Relaxed structures from a DFT study of CHCHC adsorbed on Co(0001)

They can include metastable forms and reference structures, such as a clean host or a free molecule. Learned potentials proposed many of the starting structures, and made any amorphous part.

A slab (C3Co64H2, net moment 102.1 μB), relaxed in rev-vdW-DF2 with the first 32 atoms held:
69
Lattice="9.913 0 0 -4.9565 8.5849 0 0 0 22.5" pbc="T T F"
Co 0 1.431 6
Co 2.478 1.431 6
Co 4.957 1.431 6
Co 7.435 1.431 6
Co -1.239 3.577 6
Co 1.239 3.577 6
Co 3.717 3.577 6
Co 6.196 3.577 6
Co -2.478 5.723 6
Co 0 5.723 6
Co 2.478 5.723 6
Co 4.957 5.723 6
Co -3.717 7.87 6
Co -1.239 7.87 6
Co 1.239 7.87 6
Co 3.717 7.87 6
Co 1.239 0.715 8.001
Co 3.717 0.715 8.001
Co 6.196 0.715 8.001
Co 8.674 0.715 8.001
Co 0 2.862 8.001
Co 2.478 2.862 8.001
Co 4.957 2.862 8.001
Co 7.435 2.862 8.001
Co -1.239 5.008 8.001
Co 1.239 5.008 8.001
Co 3.717 5.008 8.001
Co 6.196 5.008 8.001
Co -2.478 7.154 8.001
Co 0 7.154 8.001
Co 2.478 7.154 8.001
Co 4.957 7.154 8.001
Co 0.008 1.428 10.034
Co 2.492 1.426 10.043
Co 4.959 1.431 10.037
Co 7.437 1.44 10.044
Co -1.239 3.574 10.034
Co 1.238 3.572 10.037
Co 3.713 3.575 10.024
Co -2.476 5.719 10.044
Co 0.004 5.719 10.041
Co 2.482 5.722 10.033
Co 4.969 5.719 10.046
Co -3.709 7.869 10.037
Co -1.229 7.871 10.039
Co 1.234 7.856 10.022
Co 3.721 7.868 10.033
Co 6.207 3.569 10.055
Co 1.256 0.715 11.978
Co 6.251 0.666 11.992
Co 8.682 0.717 11.969
Co -0.011 2.852 11.98
Co 2.45 2.869 11.967
Co 4.911 2.942 12.014
Co -1.217 5.01 11.969
Co 1.245 5.004 11.977
Co 3.692 5.037 11.966
Co 6.205 5.022 12.021
Co 0.006 7.131 11.983
Co -2.469 7.161 11.971
Co 2.484 7.159 11.972
Co 4.964 7.158 11.973
Co 3.7 0.686 12.064
Co 7.472 2.856 12.065
C 5.009 1.386 13.165
C 6.269 3.413 13.483
C 5.292 2.501 14.005
H 6.415 4.328 14.102
H 4.689 2.738 14.892

A slab (C3Co64H2, net moment 102.1 μB), relaxed in rev-vdW-DF2 with the first 32 atoms held:
69
Lattice="9.913 0 0 -4.9565 8.5849 0 0 0 22.5" pbc="T T F"
Co 0 1.431 6
Co 2.478 1.431 6
Co 4.957 1.431 6
Co 7.435 1.431 6
Co -1.239 3.577 6
Co 1.239 3.577 6
Co 3.717 3.577 6
Co 6.196 3.577 6
Co -2.478 5.723 6
Co 0 5.723 6
Co 2.478 5.723 6
Co 4.957 5.723 6
Co -3.717 7.87 6
Co -1.239 7.87 6
Co 1.239 7.87 6
Co 3.717 7.87 6
Co 1.239 0.715 8.001
Co 3.717 0.715 8.001
Co 6.196 0.715 8.001
Co 8.674 0.715 8.001
Co 0 2.862 8.001
Co 2.478 2.862 8.001
Co 4.957 2.862 8.001
Co 7.435 2.862 8.001
Co -1.239 5.008 8.001
Co 1.239 5.008 8.001
Co 3.717 5.008 8.001
Co 6.196 5.008 8.001
Co -2.478 7.154 8.001
Co 0 7.154 8.001
Co 2.478 7.154 8.001
Co 4.957 7.154 8.001
Co 0.005 1.428 10.032
Co 2.483 1.424 10.031
Co 4.971 1.428 10.031
Co 7.442 1.438 10.048
Co -1.243 3.573 10.043
Co 1.239 3.575 10.034
Co 3.719 3.58 10.029
Co 6.205 3.577 10.037
Co -2.442 5.73 10.009
Co 0.02 5.723 10.035
Co 2.495 5.72 10.048
Co -3.716 7.857 10.044
Co -1.225 7.876 10.03
Co 1.253 7.87 10.039
Co 3.727 7.868 10.045
Co 4.951 5.715 10.053
Co 1.228 0.704 11.969
Co 3.716 0.72 11.97
Co 6.201 0.7 11.981
Co 8.674 0.714 11.97
Co 2.446 2.845 11.961
Co 4.88 2.827 11.997
Co -0.016 2.857 11.971
Co -1.198 5.022 11.967
Co 1.249 4.999 11.98
Co 6.298 5.124 11.976
Co 4.968 7.135 12.044
Co -2.438 7.19 11.967
Co 0.011 7.155 11.973
Co 2.47 7.159 11.974
Co 7.444 2.857 12.083
Co 3.662 4.972 12.08
C 6.134 3.595 13.132
C 4.885 5.67 13.426
C 5.127 4.297 13.865
H 4.652 6.383 14.237
H 4.753 3.951 14.839

A slab (C3Co64H2, net moment 102.1 μB), relaxed in rev-vdW-DF2 with the first 32 atoms held:
69
Lattice="9.913 0 0 -4.9565 8.5849 0 0 0 22.5" pbc="T T F"
Co 0 1.431 6
Co 2.478 1.431 6
Co 4.957 1.431 6
Co 7.435 1.431 6
Co -1.239 3.577 6
Co 1.239 3.577 6
Co 3.717 3.577 6
Co 6.196 3.577 6
Co -2.478 5.723 6
Co 0 5.723 6
Co 2.478 5.723 6
Co 4.957 5.723 6
Co -3.717 7.87 6
Co -1.239 7.87 6
Co 1.239 7.87 6
Co 3.717 7.87 6
Co 1.239 0.715 8.001
Co 3.717 0.715 8.001
Co 6.196 0.715 8.001
Co 8.674 0.715 8.001
Co 0 2.862 8.001
Co 2.478 2.862 8.001
Co 4.957 2.862 8.001
Co 7.435 2.862 8.001
Co -1.239 5.008 8.001
Co 1.239 5.008 8.001
Co 3.717 5.008 8.001
Co 6.196 5.008 8.001
Co -2.478 7.154 8.001
Co 0 7.154 8.001
Co 2.478 7.154 8.001
Co 4.957 7.154 8.001
Co -0.001 1.427 10.042
Co 2.467 1.425 10.003
Co 4.97 1.428 10.039
Co 7.439 1.425 10.028
Co -1.236 3.578 10.048
Co 1.244 3.57 10.036
Co 3.721 3.572 10.03
Co 6.203 3.576 10.027
Co 0 5.712 10.031
Co 2.482 5.721 10.026
Co 4.961 5.726 10.031
Co -3.709 7.871 10.02
Co 1.244 7.874 10.048
Co 3.726 7.869 10.037
Co -2.472 5.729 10.051
Co -1.244 7.866 10.065
Co 1.263 0.699 11.961
Co 8.668 0.707 11.98
Co 3.724 0.777 12.005
Co 0.007 2.847 11.977
Co 7.428 2.846 11.971
Co 2.487 2.85 11.969
Co 4.963 2.884 11.974
Co -1.248 4.99 12.018
Co 1.273 4.972 11.964
Co 3.72 5.008 11.966
Co 6.177 5 11.961
Co 0.063 7.071 12.031
Co 2.516 7.145 11.973
Co 4.983 7.154 11.974
Co 6.191 0.736 12.087
Co -2.486 7.124 12.066
C 4.899 0.026 13.223
C -1.304 6.572 13.502
C -0.329 7.479 14.036
H -1.45 5.657 14.12
H 0.271 7.231 14.921
